Relaxed structures: AlAs/In0.125Ga0.875P on AlAs0.0625P0.9375(110)

Each layer is strained to the substrate's lattice, and an alloy is one quasirandom cell.

Bulk AlAs, strained in its (110) plane (AlAs), relaxed in r2SCAN+rVV10:
{"group": "Imm2", "cell": {"a": 3.872, "b": 4.099, "c": 5.476}, "sites": [["Al", "2a", 0, 0, 0.0049], ["As", "2b", 0, 0.5, 0.2451]]}

A superlattice of the two layers (32 Al, 32 As, 28 Ga, 4 In and 32 P atoms), relaxed in r2SCAN:
128
Lattice="7.7442 0 0 0 10.952 0 0 0 31.9584" pbc="T T T"
Al 3.894 0.022 0.996
Al 7.723 0.02 1.023
As 5.807 4.1 0.995
Al 3.893 5.567 1.006
Al 7.724 5.565 0.999
As 5.808 9.525 1.036
As 1.936 9.568 1.003
As 1.937 4.193 1.146
As 3.873 1.357 3.048
As -0.001 1.363 3.06
Al 1.938 2.788 3.114
Al 5.807 2.792 3.059
As 3.878 6.845 3.082
As 7.738 6.845 3.077
Al 1.936 8.265 3.068
Al 5.807 8.264 3.108
Al 0.002 0.058 5.117
Al 3.87 0.059 5.116
As 5.807 4.099 5.117
Al 0 5.522 5.123
Al 3.872 5.521 5.123
As 1.936 9.583 5.119
As 5.808 9.595 5.141
As 1.936 4.1 5.157
As 0 1.372 7.164
As 3.871 1.367 7.175
Al 1.937 2.789 7.198
Al 5.807 2.79 7.174
As 3.873 6.843 7.168
As 7.743 6.842 7.173
Al 1.936 8.265 7.171
Al 5.807 8.266 7.18
Al 3.872 0.049 9.225
Al 7.743 0.048 9.201
As 1.936 4.11 9.238
As 5.807 4.105 9.227
Al 3.873 5.531 9.219
Al 7.742 5.53 9.229
As 1.935 9.579 9.224
As 5.808 9.58 9.228
As 7.743 1.36 11.243
As 3.871 1.359 11.282
Al 1.935 2.783 11.276
Al 5.807 2.783 11.276
As 7.743 6.847 11.279
As 3.872 6.859 11.258
Al 1.933 8.274 11.283
Al 5.81 8.273 11.282
Al 3.872 0.05 13.34
Al 7.743 0.046 13.284
As 1.941 4.115 13.31
As 5.801 4.11 13.321
Al 3.872 5.531 13.291
Al 7.742 5.531 13.331
As 5.806 9.571 13.346
As 1.936 9.57 13.352
As 7.742 1.455 15.247
As 3.871 1.362 15.4
Al 1.956 2.825 15.373
Al 5.786 2.827 15.397
As 3.872 6.789 15.365
As 7.743 6.831 15.397
Al 1.956 8.237 15.404
Al 5.786 8.238 15.395
P 1.934 4.089 17.359
P 5.808 4.089 17.397
Ga 0 5.44 17.411
Ga 3.87 5.435 17.405
P 2.027 9.491 17.388
P 5.715 9.503 17.367
In 0.002 10.945 17.367
Ga 3.868 10.926 17.416
P 3.871 1.349 19.339
Ga 1.952 2.738 19.295
Ga 5.791 2.735 19.343
P 3.878 6.816 19.318
P 7.737 6.839 19.31
Ga 1.95 8.169 19.335
Ga 5.793 8.168 19.295
P 0 1.429 19.413
P 1.944 4.192 21.134
Ga 3.887 5.482 21.242
Ga 7.724 5.484 21.242
P 5.807 9.517 21.229
Ga 3.889 10.895 21.249
Ga 7.725 10.9 21.241
P 5.792 4.108 21.264
P 1.935 9.552 21.261
P 7.649 1.335 23.117
P 3.965 1.253 23.207
In 1.956 2.741 23.168
Ga 5.788 2.732 23.186
P 0.001 6.816 23.204
P 3.871 6.793 23.195
Ga 1.952 8.165 23.188
Ga 5.793 8.16 23.18
P 5.809 4.079 25.146
P 2.031 9.471 25.15
P 1.936 4.16 25.234
Ga 3.89 5.471 25.17
Ga 7.727 5.475 25.164
P 5.723 9.447 25.155
Ga 3.893 10.896 25.167
In 7.736 10.914 25.197
P 3.874 1.347 27.089
Ga 5.792 2.745 27.11
Ga 1.958 2.753 27.117
P 3.888 6.805 27.121
P 7.734 6.838 27.093
Ga 1.956 8.162 27.104
Ga 5.794 8.162 27.104
P 0.004 1.438 27.225
P 5.803 4.101 29.043
P 1.945 4.181 28.972
Ga 7.729 5.477 29.022
P 5.811 9.544 29.006
P 1.937 9.565 29.015
Ga 3.888 10.906 29.011
Ga 3.891 5.477 29.056
Ga 7.732 10.911 29.06
Ga 5.809 2.7 30.943
Ga 1.935 8.193 30.937
Ga 5.812 8.188 30.943
P 3.965 1.268 30.964
P 7.651 1.268 31.006
In 1.935 2.715 30.993
P 0.002 6.838 30.961
P 3.873 6.848 30.977
